Relaxed point defects in La4Sc4PClS10 (P1)

Each is one defect in a periodic cell, named by the atoms that it adds and removes. Nearby atoms may have rearranged, and its site needn't be the most stable one. Unless it was free, the lattice is the bulk crystal's, which may come from another functional.

One Sc vacancy (Cl4La16P4S40Sc15, net moment 1 μB), relaxed in r2SCAN:
79
Lattice="8.9593 -0.0043 9.7143 27.7313 9.6216 19.3577 8.1021 9.6256 19.4945" pbc="T T T"
La 7.097 2.295 6.689
S 11.482 4.214 9.074
S 8.12 2.406 9.388
Sc 9.008 4.809 9.754
La 11.649 2.416 11.478
S 13.066 5.351 12.111
S 9.394 4.206 12.203
S 15.925 4.304 13.929
S 12.771 2.414 14.145
Sc 13.459 4.837 14.611
Sc 18.339 4.831 14.589
Sc 8.591 4.869 14.605
S 14.258 7.222 15.081
S 11.006 5.425 15.216
S 13.88 4.197 17.048
S 17.51 5.377 16.967
La 20.041 7.099 17.337
La 10.185 7.32 17.419
La 15.515 7.312 17.738
S 12.82 7.213 18.688
S 22.533 7.166 18.707
Sc 13.032 4.796 19.412
S 18.524 7.159 19.803
S 15.439 5.345 20.106
Cl 25.187 9.106 20.061
Cl 15.444 9.075 20.161
S 12.167 9.019 21.849
S 21.987 9.034 21.776
Cl 28.062 10.257 21.852
Cl 18.322 10.184 21.959
La 14.572 7.174 22.234
La 24.424 7.17 22.215
La 19.792 7.148 22.333
S 17.16 7.22 23.473
S 26.98 7.267 23.577
S 15.059 10.159 23.639
S 24.961 10.189 23.742
Sc 12.586 9.624 24.294
Sc 22.443 9.616 24.31
Sc 17.471 9.564 24.41
Sc 27.398 9.616 24.418
S 29.798 8.984 24.722
S 19.965 9.065 24.896
S 27.723 12.082 24.874
S 17.813 12.037 24.97
La 25.181 12.114 26.305
La 30.214 12.112 26.316
La 20.345 11.991 26.373
P 16.59 9.072 26.713
S 32.561 10.123 26.691
S 22.993 10.163 26.784
P 27.235 9.538 27.098
P 28.993 10.012 28.184
S 29.366 13.947 28.476
P 19.566 10.197 28.553
S 26.273 12.147 28.902
Sc 31.466 9.56 28.972
Sc 21.915 9.634 29.13
Sc 17.144 9.691 29.053
Sc 22.036 14.383 29.178
S 32.006 11.948 29.754
S 22.424 12.012 29.962
La 29.351 12.09 30.854
La 24.926 12.122 31.344
La 34.512 12.161 31.277
S 30.981 14.911 31.505
S 27.318 13.975 31.66
S 33.857 13.932 33.405
S 30.637 11.981 33.495
Sc 31.37 14.348 34.001
S 31.989 16.802 34.372
S 28.909 14.904 34.656
S 35.459 15.009 36.374
S 31.799 13.838 36.475
La 33.231 16.807 36.935
Sc 35.825 14.509 38.866
S 36.517 16.923 39.347
S 33.37 15.075 39.517
La 37.785 16.709 41.936
